Relaxed crystal structures

Mn5AgAs2 (I4/mmm), relaxed in r2SCAN+rVV10:
{"group": "I4/mmm", "cell": {"a": 4.661, "c": 11.422}, "sites": [["Mn", "2a", 0, 0, 0], ["Mn", "8g", 0, 0.5, 0.1274], ["Ag", "2b", 0, 0, 0.5], ["As", "4e", 0, 0, 0.2273]]}

Mn5AgAs2 (P4/nmm), relaxed in r2SCAN+rVV10:
{"group": "P4/nmm", "origin": 1, "cell": {"a": 3.853, "c": 16.866}, "sites": [["Mn", "2a", 0, 0, 0], ["As", "2c", 0, 0.5, 0.0994], ["Mn", "2c", 0, 0.5, 0.8771], ["Mn", "2c", 0, 0.5, 0.2468], ["As", "2c", 0, 0.5, 0.7263], ["Mn", "4f", 0, 0, 0.3761], ["Ag", "2c", 0, 0.5, 0.4976]]}

Mn5AgAs2 (Amm2), relaxed in r2SCAN+rVV10:
{"group": "Amm2", "cell": {"a": 4.002, "b": 3.709, "c": 17.292}, "sites": [["Mn", "2a", 0, 0, 0], ["Mn", "2b", 0.5, 0, 0.5045], ["As", "2b", 0.5, 0, 0.1048], ["Mn", "2a", 0, 0, 0.6294], ["Mn", "2b", 0.5, 0, 0.2514], ["As", "2a", 0, 0, 0.7734], ["Mn", "2a", 0, 0, 0.3819], ["Ag", "2b", 0.5, 0, 0.8865]]}

Mn5AgAs2 (I4/mcm), relaxed in r2SCAN+rVV10:
{"group": "I4/mcm", "cell": {"a": 6.845, "c": 10.949}, "sites": [["Mn", "4c", 0, 0, 0], ["Mn", "16l", 0.1464, 0.6464, 0.158], ["Ag", "4a", 0, 0, 0.25], ["As", "8h", 0.339, 0.839, 0]]}

Mn5AgAs2 (Amm2), relaxed in r2SCAN+rVV10:
{"group": "Amm2", "cell": {"a": 3.79, "b": 3.818, "c": 34.761}, "sites": [["Ag", "2a", 0, 0, 0], ["Ag", "2b", 0.5, 0, 0.5022], ["Mn", "2a", 0, 0, 0.5685], ["As", "2b", 0.5, 0, 0.0779], ["Mn", "2a", 0, 0, 0.1283], ["Mn", "2b", 0.5, 0, 0.6281], ["As", "2a", 0, 0, 0.678], ["Mn", "2b", 0.5, 0, 0.1884], ["Mn", "2a", 0, 0, 0.7509], ["As", "2b", 0.5, 0, 0.2615], ["Mn", "2a", 0, 0, 0.313], ["Mn", "2b", 0.5, 0, 0.813], ["Mn", "2a", 0, 0, 0.8706], ["Mn", "2b", 0.5, 0, 0.3661], ["As", "2a", 0, 0, 0.4188], ["Mn", "2b", 0.5, 0, 0.9366]]}

Mn5AgAs2 (Pmmn), relaxed in r2SCAN+rVV10:
{"group": "Pmmn", "origin": 1, "cell": {"a": 3.873, "b": 3.87, "c": 83.2}, "sites": [["Mn", "2a", 0, 0, 0], ["As", "2b", 0, 0.5, 0.0201], ["Mn", "2b", 0, 0.5, 0.9755], ["Mn", "2b", 0, 0.5, 0.0503], ["As", "2b", 0, 0.5, 0.945], ["Mn", "2a", 0, 0, 0.0758], ["Mn", "2a", 0, 0, 0.9244], ["Mn", "2b", 0, 0.5, 0.0975], ["Mn", "2b", 0, 0.5, 0.9027], ["As", "2a", 0, 0, 0.1181], ["Mn", "2a", 0, 0, 0.8772], ["Mn", "2a", 0, 0, 0.1486], ["As", "2a", 0, 0, 0.847], ["Mn", "2b", 0, 0.5, 0.1731], ["Mn", "2b", 0, 0.5, 0.8269], ["As", "2a", 0, 0, 0.1932], ["Mn", "2a", 0, 0, 0.8024], ["Mn", "2a", 0, 0, 0.2234], ["As", "2a", 0, 0, 0.7719], ["Mn", "2b", 0, 0.5, 0.2489], ["Mn", "2b", 0, 0.5, 0.7514], ["Mn", "2a", 0, 0, 0.2706], ["Mn", "2a", 0, 0, 0.7296], ["As", "2b", 0, 0.5, 0.2912], ["Mn", "2b", 0, 0.5, 0.7041], ["Mn", "2b", 0, 0.5, 0.3217], ["As", "2b", 0, 0.5, 0.6739], ["Mn", "2a", 0, 0, 0.3462], ["Mn", "2a", 0, 0, 0.6538], ["As", "2b", 0, 0.5, 0.3663], ["Mn", "2b", 0, 0.5, 0.6293], ["Mn", "2b", 0, 0.5, 0.3966], ["As", "2b", 0, 0.5, 0.5989], ["Mn", "2a", 0, 0, 0.4223], ["Mn", "2a", 0, 0, 0.5777], ["Ag", "2b", 0, 0.5, 0.447], ["Ag", "2b", 0, 0.5, 0.5528], ["Ag", "2a", 0, 0, 0.4737], ["Ag", "2a", 0, 0, 0.5263], ["Ag", "2b", 0, 0.5, 0.4999]]}

Mn5AgAs2 (Amm2), relaxed in r2SCAN+rVV10:
{"group": "Amm2", "cell": {"a": 4.002, "b": 3.994, "c": 16.272}, "sites": [["Mn", "2a", 0, 0, 0], ["Mn", "2b", 0.5, 0, 0.4995], ["As", "2b", 0.5, 0, 0.1028], ["Mn", "2a", 0, 0, 0.6291], ["Ag", "2b", 0.5, 0, 0.2639], ["As", "2a", 0, 0, 0.7855], ["Mn", "2a", 0, 0, 0.3889], ["Mn", "2b", 0.5, 0, 0.8901]]}

Mn5AgAs2 (P2/c), relaxed in r2SCAN+rVV10:
{"group": "P2/c", "cell": {"a": 5.258, "b": 34.885, "c": 5.326, "beta": 90}, "sites": [["Mn", "2e", 0, 0.0301, 0.25], ["Mn", "2e", 0, 0.1442, 0.25], ["Mn", "2e", 0, 0.3275, 0.25], ["Mn", "2e", 0, 0.6722, 0.25], ["Mn", "2e", 0, 0.8559, 0.25], ["Mn", "2f", 0.5, 0.1441, 0.25], ["Mn", "2f", 0.5, 0.3274, 0.25], ["Mn", "2f", 0.5, 0.6722, 0.25], ["Mn", "2f", 0.5, 0.8558, 0.25], ["Mn", "2f", 0.5, 0.9699, 0.25], ["Mn", "4g", 0.25, 0.0919, 0.5], ["Mn", "4g", 0.25, 0.2059, 0.9999], ["Mn", "4g", 0.25, 0.2667, 0.5003], ["Mn", "4g", 0.25, 0.3899, 0.0037], ["Mn", "4g", 0.25, 0.0918, 1], ["Ag", "4g", 0.2501, 0.4731, 0.105], ["Ag", "4g", 0.25, 0.4489, 0.6102], ["As", "2e", 0, 0.9582, 0.25], ["As", "2f", 0.5, 0.0418, 0.25], ["As", "4g", 0.25, 0.1942, 0.5], ["As", "4g", 0.25, 0.2776, -0.0005], ["As", "4g", 0.25, 0.3766, 0.4973]]}
